Relaxed structures: In0.5Al0.5P/Zn0.875Cd0.125Se on GaAs(110)

Each layer is strained to the substrate's lattice, and an alloy is one quasirandom cell.

A superlattice of the two layers (Al16Cd4In16P32Se32Zn28), relaxed in r2SCAN:
128
Lattice="7.9917 0 0 0 11.302 0 0 0 32.3238" pbc="T T T"
P 6.004 4.136 0.947
P 2.109 9.884 0.893
P 1.987 4.154 0.96
In 4.003 5.615 1.097
In 7.983 5.634 1.09
In 0.01 11.25 1.107
Al 3.983 11.269 1.125
P 5.877 9.904 1.175
P 7.893 7.234 3.026
P 3.976 1.225 3.12
In 2.031 2.823 3.086
In 5.948 2.805 3.094
In 2.043 8.585 3.078
Al 5.959 8.572 3.12
P 0.005 1.348 3.204
P 4.106 7.102 3.157
P 2.098 4.405 5.054
Al 4.026 5.749 5.102
In 7.947 5.756 5.085
P 5.991 9.913 5.103
Al 4.024 11.275 5.128
Al 7.958 11.285 5.119
P 5.877 4.276 5.179
P 1.996 10.023 5.187
P 7.884 1.443 6.971
In 2.032 2.813 7.022
Al 5.963 2.813 7.043
P 3.997 7.211 6.97
Al 2.027 8.564 7.048
P 4.108 1.336 7.077
P 7.99 7.321 7.072
Al 5.964 8.56 7.063
P 5.992 4.151 8.98
In 7.955 5.737 9.047
P 2.105 9.917 8.978
Al 4.026 11.276 9.037
P 1.997 4.266 9.075
In 4.031 5.74 9.057
P 5.88 9.812 9.085
In 7.958 11.285 9.059
P 3.996 1.206 11.062
In 2.038 2.806 11.12
In 5.96 2.8 11.128
P 7.889 7.216 11.087
In 2.039 8.567 11.135
Al 5.965 8.555 11.111
P 0.006 1.318 11.216
P 4.114 7.096 11.209
P 2.103 4.402 13.084
In 7.958 5.755 13.142
P 5.997 9.909 13.082
Al 4.03 11.277 13.089
P 5.891 4.28 13.201
Al 4.032 5.751 13.158
P 2.001 10.018 13.238
Al 7.962 11.287 13.155
P 4.112 1.363 14.996
P 7.883 1.396 15.049
In 2.016 2.761 14.988
Al 5.98 2.79 15.025
Al 5.984 8.493 14.998
P 4.001 7.171 15.06
Al 2.015 8.504 15.058
P 0.002 7.257 15.169
Zn 4.014 0.039 16.899
Zn 7.972 0.048 16.947
Zn 4.011 5.77 16.934
Zn 7.979 5.764 16.946
Se 6.001 4.244 17.002
Se 5.987 9.848 17.031
Se 1.994 4.339 17.106
Se 2.005 9.883 17.084
Se 3.991 1.491 18.875
Se 0.012 1.389 19.025
Zn 1.974 2.84 19.031
Zn 6.021 2.829 19.029
Zn 6.014 8.391 19.021
Se 4.001 7.009 19.075
Se 7.988 6.971 19.085
Zn 1.979 8.398 19.075
Se 6.085 9.873 20.932
Cd 3.952 0.047 21.042
Zn 0.028 0.014 21.051
Se 2.001 4.143 21.092
Se 5.992 4.178 21.08
Zn 0.019 5.568 21.091
Zn 3.978 5.58 21.073
Se 1.895 9.756 21.101
Se 0 1.364 23.11
Zn 6.017 2.818 23.13
Se 0.085 6.902 23.131
Se 3.894 6.92 23.116
Zn 1.977 8.415 23.147
Cd 5.992 8.459 23.114
Se 3.996 1.455 23.237
Zn 1.975 2.813 23.155
Se 6.003 4.214 25.147
Se 1.985 4.192 25.171
Zn 0.011 5.595 25.172
Zn 3.98 5.594 25.166
Se 1.997 9.839 25.152
Zn 0.022 11.297 25.156
Zn 3.971 11.296 25.194
Se 5.992 9.934 25.264
Se 3.991 1.484 27.116
Se 0.011 1.396 27.168
Zn 1.976 2.822 27.177
Zn 6.019 2.828 27.164
Se 0.001 6.978 27.174
Se 3.995 7.008 27.173
Zn 1.981 8.413 27.161
Zn 6.01 8.407 27.173
Se 6.095 9.832 29.135
Se 2.006 4.136 29.231
Se 5.991 4.171 29.224
Zn 0.02 5.562 29.182
Zn 3.981 5.569 29.168
Se 1.9 9.753 29.202
Zn 0.024 11.289 29.168
Cd 3.973 0.012 29.265
Se 7.989 1.399 31.191
Se 0.096 6.99 31.172
Se 3.904 6.98 31.164
Zn 6.021 2.875 31.333
Zn 2.006 8.519 31.328
Zn 1.975 2.871 31.361
Cd 5.991 8.55 31.416
Se 4.007 1.43 31.483
